Relaxed structures: R-3 ZnGeO3(0001) on Fd-3m Si(111)

4 cells of ZnGeO3(0001) on 7 of Si(111), with [2-1-10] along [2-31]; the film is strained by +2.3% and +2.3% in the plane and −1.5% along its normal. The learned potential PET-MAD placed the film on the substrate, for up to three pairs of terminations. DFT then relaxed up to 6 Å on each side of the interface, with the rest of the substrate held and the rest of the film rigid, and the same atoms of each slab alone.

The interface (32 Ge, 7 H, 96 O, 112 Si and 32 Zn atoms), relaxed in r2SCAN+rVV10:
279
Lattice="-1.9202 9.9774 0 -7.6806 -6.6516 0 0 0 56" pbc="T T F"
H -5.749 -3.32 6.716
H -7.669 0.006 6.716
H -3.829 0.006 6.716
H -9.589 3.332 6.716
H -5.749 3.332 6.716
H -1.909 3.332 6.716
H -3.829 6.657 6.716
Si -5.752 -3.322 8.21
Si -7.672 0.004 8.21
Si -3.832 0.004 8.21
Si -9.592 3.33 8.21
Si -5.752 3.33 8.21
Si -1.911 3.33 8.21
Si -3.832 6.655 8.21
Si -7.673 -2.215 8.966
Si -3.833 -2.215 8.966
Si -5.753 1.111 8.966
Si -1.913 1.111 8.966
Si -7.673 4.437 8.966
Si -3.833 4.437 8.966
Si -1.912 7.763 8.966
Si -7.671 -2.214 11.315
Si -3.831 -2.214 11.315
Si -5.751 1.112 11.315
Si -1.911 1.112 11.315
Si -7.671 4.438 11.315
Si -3.831 4.438 11.315
Si -1.911 7.764 11.315
Si -7.671 -4.431 12.095
Si -5.751 -1.106 12.095
Si -1.911 -1.106 12.095
Si -7.671 2.22 12.095
Si -3.831 2.22 12.095
Si -5.751 5.546 12.095
Si -1.91 5.546 12.095
Si -7.681 -4.434 14.442
Si -5.76 -1.109 14.442
Si -1.92 -1.109 14.442
Si -7.681 2.217 14.442
Si -3.84 2.217 14.442
Si -5.76 5.543 14.442
Si -1.92 5.543 14.442
Si -5.76 -3.326 15.226
Si -7.681 0 15.226
Si -3.84 0 15.226
Si 0 0 15.226
Si -5.76 3.326 15.226
Si -1.92 3.326 15.226
Si -3.84 6.652 15.226
Si -5.76 -3.326 17.577
Si -7.681 0 17.577
Si -3.84 0 17.577
Si 0 0 17.577
Si -5.76 3.326 17.577
Si -1.92 3.326 17.577
Si -3.84 6.652 17.577
Si -7.681 -2.217 18.361
Si -3.84 -2.217 18.361
Si -5.76 1.109 18.361
Si -1.92 1.109 18.361
Si -7.681 4.434 18.361
Si -3.84 4.434 18.361
Si -1.92 7.76 18.361
Si -7.681 -2.217 20.713
Si -3.84 -2.217 20.713
Si -5.76 1.109 20.713
Si -1.92 1.109 20.713
Si -7.681 4.434 20.713
Si -3.84 4.434 20.713
Si -1.92 7.76 20.713
Si -7.681 -4.434 21.497
Si -5.76 -1.109 21.497
Si -1.92 -1.109 21.497
Si -7.681 2.217 21.497
Si -3.84 2.217 21.497
Si -5.76 5.543 21.497
Si -1.92 5.543 21.497
Si -7.681 -4.434 23.848
Si -5.76 -1.109 23.848
Si -1.92 -1.109 23.848
Si -7.681 2.217 23.848
Si -3.84 2.217 23.848
Si -5.76 5.543 23.848
Si -1.92 5.543 23.848
Si -5.76 -3.326 24.632
Si -7.681 0 24.632
Si -3.84 0 24.632
Si 0 0 24.632
Si -5.76 3.326 24.632
Si -1.92 3.326 24.632
Si -3.84 6.652 24.632
Si -5.753 -3.353 26.981
Si -7.667 0.022 26.98
Si -3.889 -0.032 26.99
Si -0.01 0.055 26.99
Si -5.765 3.325 26.978
Si -1.951 3.33 26.981
Si -3.793 6.629 26.99
Si -3.797 -2.278 27.726
Si -7.683 -2.219 27.684
Si -1.999 1.1 27.726
Si -1.893 7.829 27.725
Si -5.767 1.139 27.823
Si -7.656 4.42 27.825
Si -3.869 4.415 27.824
Si -7.685 -2.219 29.988
Si -3.854 -2.3 30.087
Si -1.993 1.157 30.087
Si -1.851 7.792 30.085
Si -5.75 1.113 30.211
Si -7.689 4.418 30.212
Si -3.855 4.443 30.212
Si -1.925 -1.11 30.509
Si -7.733 -4.416 30.704
Si -5.76 -1.161 30.703
Si -1.882 5.572 30.704
Si -7.635 2.231 31.105
Si -3.884 2.251 31.108
Si -5.775 5.488 31.105
Zn -4.904 -1.733 32.77
Zn -0.976 1.774 32.77
O -7.403 2.298 32.846
O -4.063 2.416 32.85
O -5.833 5.252 32.846
Zn -1.82 6.596 32.772
Zn -5.769 3.324 33.446
O -3.076 -2.197 33.485
O -2.291 0.423 33.484
O -2.335 8.411 33.485
O -6.98 -5.531 33.581
O -6.237 -2.974 33.587
O -7.761 -0.593 33.588
O -5.178 0.047 33.579
O -1.383 3.55 33.585
O -3.225 5.469 33.579
Ge -3.82 1.055 34.282
Ge -8.702 2.766 34.278
Ge -4.778 6.14 34.28
Ge -7.688 -2.224 34.44
Ge -1.927 -1.114 34.544
Ge -5.96 -4.432 34.674
Ge -6.636 0.375 34.678
Ge -2.783 4.039 34.675
O -7.334 3.839 35.243
O -5.427 1.689 35.261
O -4.528 4.426 35.254
O -4.405 -3.632 35.389
O -8.107 1.323 35.387
O -2.866 2.292 35.388
O -3.412 -0.339 35.58
O -0.509 -0.216 35.58
O -3.777 7.189 35.581
O -7.343 -3.745 35.671
O -6.541 -1.169 35.671
O -1.495 4.893 35.672
Zn -4.707 -1.75 36.222
Zn -1.087 1.611 36.222
Zn -1.907 6.773 36.222
Zn -5.767 3.319 36.388
Zn -7.691 -2.226 37.322
Zn -3.842 1.063 37.293
Zn -8.69 2.773 37.295
Zn -4.783 6.116 37.293
O -7.155 -5.384 37.968
O -5.896 -2.776 37.968
O -3.315 -2.058 37.968
O -8.116 -0.395 37.968
O -5.223 -0.181 37.97
O -2.056 0.55 37.968
O -6.856 2.213 37.968
O -4.275 2.93 37.968
O -1.383 3.145 37.97
O -6.184 4.808 37.97
O -3.016 5.538 37.968
O -2.343 8.133 37.97
Ge -5.773 -4.444 38.86
Ge -1.932 -1.118 38.86
Ge -6.733 0.545 38.86
Ge -2.892 3.871 38.86
Ge -4.812 -1.673 39.165
Ge -0.972 1.653 39.165
Ge -5.772 3.316 39.165
Ge -1.932 6.642 39.165
O -7.27 -4.056 40.056
O -4.687 -3.342 40.053
O -6.321 -0.946 40.054
O -3.429 -0.731 40.056
O -0.847 -0.016 40.053
O -8.23 0.932 40.056
O -5.647 1.647 40.053
O -2.48 2.38 40.054
O -7.281 4.043 40.054
O -4.389 4.258 40.056
O -1.807 4.972 40.053
O -3.44 7.369 40.054
Zn -7.693 -2.227 40.781
Zn -3.853 1.099 40.781
Zn -8.653 2.762 40.781
Zn -4.813 6.088 40.781
Zn -5.772 -4.443 41.767
Zn -1.931 -1.117 41.767
Zn -6.732 0.546 41.767
Zn -2.891 3.872 41.767
O -7.144 -5.724 42.496
O -6.195 -2.613 42.494
O -3.303 -2.398 42.496
O -8.104 -0.735 42.496
O -4.936 -0.004 42.494
O -2.355 0.713 42.494
O -7.155 2.376 42.494
O -4.263 2.591 42.496
O -1.096 3.321 42.494
O -5.896 4.984 42.494
O -3.315 5.702 42.494
O -2.056 8.31 42.494
Ge -4.812 -1.672 43.386
Ge -0.972 1.654 43.386
Ge -5.773 3.317 43.386
Ge -1.932 6.642 43.386
Ge -7.693 -2.227 43.691
Ge -3.852 1.099 43.691
Ge -8.653 2.761 43.691
Ge -4.812 6.087 43.691
O -7.567 -3.896 44.58
O -4.4 -3.163 44.581
O -6.31 -1.285 44.582
O -3.727 -0.571 44.58
O -0.56 0.163 44.581
O -8.527 1.092 44.58
O -5.361 1.826 44.581
O -2.469 2.041 44.582
O -7.27 3.704 44.582
O -4.687 4.418 44.58
O -1.52 5.151 44.581
O -3.429 7.03 44.582
Zn -5.773 -4.444 45.315
Zn -1.933 -1.118 45.315
Zn -6.733 0.545 45.315
Zn -2.893 3.871 45.315
Zn -4.811 -1.674 46.268
Zn -0.971 1.651 46.268
Zn -5.771 3.314 46.268
Zn -1.931 6.64 46.268
O -6.878 -5.561 47.045
O -6.184 -2.932 47.044
O -3.037 -2.236 47.045
O -7.838 -0.573 47.045
O -5.214 0.141 47.045
O -2.344 0.394 47.044
O -7.144 2.057 47.044
O -3.997 2.753 47.045
O -1.374 3.467 47.045
O -6.174 5.13 47.045
O -3.304 5.383 47.044
O -2.334 8.456 47.045
Ge -7.692 -2.231 48.026
Ge -3.852 1.095 48.026
Ge -8.652 2.758 48.026
Ge -4.812 6.084 48.026
Ge -5.773 -4.448 48.188
Ge -1.932 -1.122 48.188
Ge -6.733 0.541 48.188
Ge -2.892 3.867 48.188
O -7.244 -3.748 49.12
O -4.432 -3.524 49.12
O -6.602 -1.082 49.12
O -3.403 -0.422 49.12
O -0.592 -0.198 49.12
O -8.204 1.241 49.12
O -5.392 1.465 49.12
O -2.761 2.244 49.12
O -7.562 3.906 49.12
O -4.363 4.566 49.12
O -1.552 4.791 49.12
O -3.721 7.232 49.12
Zn -4.81 -1.676 49.346
Zn -0.97 1.649 49.346
Zn -5.77 3.312 49.346
Zn -1.93 6.638 49.346

The strained slab of R-3 ZnGeO3(0001) alone (32 Ge, 96 O and 32 Zn atoms), relaxed in r2SCAN+rVV10:
160
Lattice="-1.9202 9.9774 0 -7.6806 -6.6516 0 0 0 30.24" pbc="T T F"
Zn -4.812 -1.673 7.068
Zn -0.971 1.653 7.069
Zn -5.771 3.316 7.068
Zn -1.931 6.641 7.068
O -6.864 -5.592 7.282
O -6.22 -2.925 7.282
O -3.024 -2.267 7.282
O -7.824 -0.604 7.281
O -5.191 0.173 7.281
O -2.379 0.401 7.282
O -7.18 2.064 7.281
O -3.983 2.722 7.283
O -1.351 3.498 7.282
O -6.151 5.161 7.281
O -3.339 5.389 7.282
O -2.311 8.487 7.282
Ge -7.692 -2.228 8.212
Ge -3.851 1.098 8.213
Ge -8.651 2.761 8.212
Ge -4.811 6.087 8.213
Ge -5.771 -4.445 8.37
Ge -1.931 -1.119 8.37
Ge -6.731 0.544 8.37
Ge -2.891 3.87 8.371
O -7.275 -3.741 9.355
O -4.41 -3.494 9.356
O -6.589 -1.11 9.355
O -3.434 -0.415 9.355
O -0.569 -0.169 9.356
O -8.235 1.248 9.355
O -5.371 1.494 9.356
O -2.749 2.216 9.355
O -7.55 3.879 9.355
O -4.395 4.573 9.355
O -1.53 4.82 9.356
O -3.708 7.204 9.355
Zn -4.811 -1.672 10.122
Zn -0.971 1.653 10.122
Zn -5.772 3.316 10.122
Zn -1.931 6.641 10.122
Zn -7.693 -2.227 11.088
Zn -3.852 1.099 11.087
Zn -8.653 2.762 11.088
Zn -4.812 6.088 11.087
O -7.156 -5.385 11.812
O -5.897 -2.777 11.813
O -3.316 -2.059 11.812
O -8.116 -0.397 11.812
O -5.224 -0.182 11.814
O -2.057 0.549 11.813
O -6.857 2.212 11.813
O -4.276 2.929 11.812
O -1.384 3.144 11.814
O -6.184 4.807 11.814
O -3.017 5.537 11.813
O -2.344 8.132 11.814
Ge -5.773 -4.445 12.704
Ge -1.933 -1.119 12.704
Ge -6.733 0.544 12.704
Ge -2.893 3.87 12.704
Ge -4.813 -1.674 13.009
Ge -0.973 1.652 13.009
Ge -5.773 3.315 13.009
Ge -1.933 6.641 13.009
O -7.27 -4.058 13.9
O -4.688 -3.343 13.898
O -6.321 -0.947 13.899
O -3.43 -0.732 13.9
O -0.848 -0.017 13.898
O -8.23 0.931 13.9
O -5.648 1.646 13.898
O -2.481 2.379 13.899
O -7.281 4.042 13.899
O -4.39 4.257 13.9
O -1.808 4.971 13.898
O -3.441 7.367 13.899
Zn -7.694 -2.228 14.625
Zn -3.853 1.098 14.625
Zn -8.654 2.761 14.625
Zn -4.813 6.087 14.625
Zn -5.772 -4.444 15.612
Zn -1.932 -1.118 15.612
Zn -6.732 0.545 15.612
Zn -2.892 3.871 15.612
O -7.144 -5.725 16.34
O -6.196 -2.614 16.338
O -3.304 -2.399 16.34
O -8.104 -0.736 16.34
O -4.937 -0.006 16.339
O -2.356 0.712 16.338
O -7.156 2.375 16.338
O -4.264 2.589 16.34
O -1.097 3.32 16.339
O -5.897 4.983 16.339
O -3.316 5.701 16.338
O -2.057 8.309 16.339
Ge -4.813 -1.673 17.23
Ge -0.973 1.653 17.23
Ge -5.773 3.315 17.23
Ge -1.933 6.641 17.23
Ge -7.693 -2.228 17.535
Ge -3.853 1.097 17.535
Ge -8.653 2.76 17.535
Ge -4.813 6.086 17.535
O -7.568 -3.897 18.424
O -4.401 -3.164 18.425
O -6.31 -1.286 18.426
O -3.728 -0.572 18.424
O -0.561 0.161 18.425
O -8.528 1.091 18.424
O -5.361 1.824 18.425
O -2.47 2.04 18.426
O -7.27 3.703 18.426
O -4.688 4.417 18.424
O -1.521 5.15 18.425
O -3.43 7.028 18.426
Zn -5.774 -4.445 19.159
Zn -1.934 -1.119 19.159
Zn -6.734 0.544 19.159
Zn -2.894 3.87 19.159
Zn -4.812 -1.676 20.112
Zn -0.972 1.65 20.112
Zn -5.772 3.313 20.112
Zn -1.932 6.639 20.112
O -6.878 -5.562 20.89
O -6.185 -2.933 20.889
O -3.038 -2.237 20.89
O -7.838 -0.574 20.89
O -5.215 0.14 20.889
O -2.345 0.393 20.889
O -7.145 2.056 20.889
O -3.998 2.752 20.89
O -1.375 3.466 20.889
O -6.175 5.129 20.889
O -3.304 5.381 20.889
O -2.335 8.455 20.889
Ge -7.693 -2.232 21.87
Ge -3.853 1.094 21.87
Ge -8.653 2.757 21.87
Ge -4.813 6.083 21.87
Ge -5.773 -4.449 22.032
Ge -1.933 -1.123 22.032
Ge -6.733 0.54 22.032
Ge -2.893 3.866 22.032
O -7.244 -3.749 22.964
O -4.433 -3.525 22.964
O -6.603 -1.083 22.965
O -3.404 -0.423 22.964
O -0.592 -0.199 22.964
O -8.204 1.24 22.964
O -5.393 1.464 22.964
O -2.762 2.242 22.965
O -7.562 3.905 22.965
O -4.364 4.565 22.964
O -1.552 4.79 22.964
O -3.722 7.231 22.965
Zn -4.811 -1.677 23.19
Zn -0.97 1.648 23.19
Zn -5.771 3.311 23.19
Zn -1.931 6.637 23.19
